Relaxed surfaces of VSbCo (F-43m)

Miller indices refer to the conventional cell with roughly a = 5.8 Å. A slab's termination, or an adsorbate's site, needn't be the most stable one. Unless it was free, the lattice is the bulk crystal's, which may come from another functional.

A (110) slab (5 Co, 5 Sb and 5 V atoms, net moment 5 μB), relaxed in r2SCAN+rVV10:
15
Lattice="4.0938 0 0 0 5.7896 0 0 0 22.7477" pbc="T T F"
Sb 0 3.109 7.09
V 0 0.198 7.366
Co 2.047 1.572 7.521
V 2.047 2.822 9.286
Sb 2.047 5.678 9.33
Co 0 4.249 9.445
Co 2.047 1.276 11.374
Sb 0 2.709 11.374
V 0 5.629 11.374
Co 0 4.249 13.303
Sb 2.047 5.678 13.417
V 2.047 2.822 13.461
Co 2.047 1.572 15.227
V 0 0.198 15.381
Sb 0 3.109 15.657

A (111) slab (4 Co, 4 Sb and 4 V atoms, net moment 2.6 μB), relaxed in r2SCAN+rVV10 with the first 6 atoms held:
12
Lattice="4.0938 0 0 -2.0469 3.5454 0 0 0 26.2591" pbc="T T F"
Sb 2.047 1.182 10.623
Co 0 0 11.458
V 0 2.364 12.294
Sb 0 0 13.965
Co 0 2.364 14.801
V 2.047 1.182 15.637
Sb 0 2.364 7.24
Co 2.047 1.182 8.207
V 0 0 8.909
Sb 0 2.364 17.317
Co 2.047 1.182 18.11
V 0 0 18.846

A (331) slab (8 Co, 8 Sb and 8 V atoms, net moment 6 μB), relaxed in r2SCAN+rVV10 with the first 10 atoms held:
24
Lattice="4.0938 0 0 2.0469 8.9223 0 0 0 24.5216" pbc="T T F"
Co 2.047 7.983 10.268
V 4.094 6.574 10.601
Sb 4.094 3.757 11.265
Co 2.047 2.348 11.597
V 4.094 0.939 11.929
Sb 2.047 7.044 12.593
Co 4.094 5.635 12.925
V 2.047 4.226 13.257
Sb 2.047 1.409 13.921
Co 0 0 14.253
Sb 4.094 3.015 7.169
Co 2.047 1.646 7.838
V 4.094 0.259 7.97
Sb 2.047 6.287 8.403
Co 4.094 4.82 9.068
V 2.047 3.463 9.203
Sb 2.047 0.465 9.961
V 4.094 7.584 14.659
Sb 4.094 4.727 15.239
Co 2.047 3.365 15.427
V 4.094 2.006 15.919
Co 4.094 6.76 16.624
Sb 2.047 8.3 16.781
V 2.047 5.458 16.97

A (100) slab (8 Co, 8 Sb and 8 V atoms, net moment 8.2 μB), relaxed in r2SCAN+rVV10:
24
Lattice="5.7896 0 0 0 5.7896 0 0 0 26.1391" pbc="T T F"
Co 1.447 4.342 7.672
Sb 3.06 0.166 8.607
Sb 5.624 2.729 8.607
V 2.796 2.994 8.833
V 0.099 5.691 8.833
Co 1.447 1.447 10.256
Co 4.342 4.342 10.256
V 0.008 2.903 11.534
V 2.887 5.781 11.534
Sb 5.788 0.001 11.694
Sb 2.896 2.893 11.694
Co 4.342 1.447 13.071
Co 1.447 4.342 13.068
Sb 0.001 2.896 14.445
Sb 2.893 5.788 14.445
V 5.781 0.008 14.605
V 2.903 2.887 14.605
Co 1.447 1.447 15.883
Co 4.342 4.342 15.883
V 2.994 0.099 17.306
V 5.691 2.796 17.306
Sb 2.729 3.06 17.533
Sb 0.166 5.624 17.533
Co 4.342 1.447 18.467
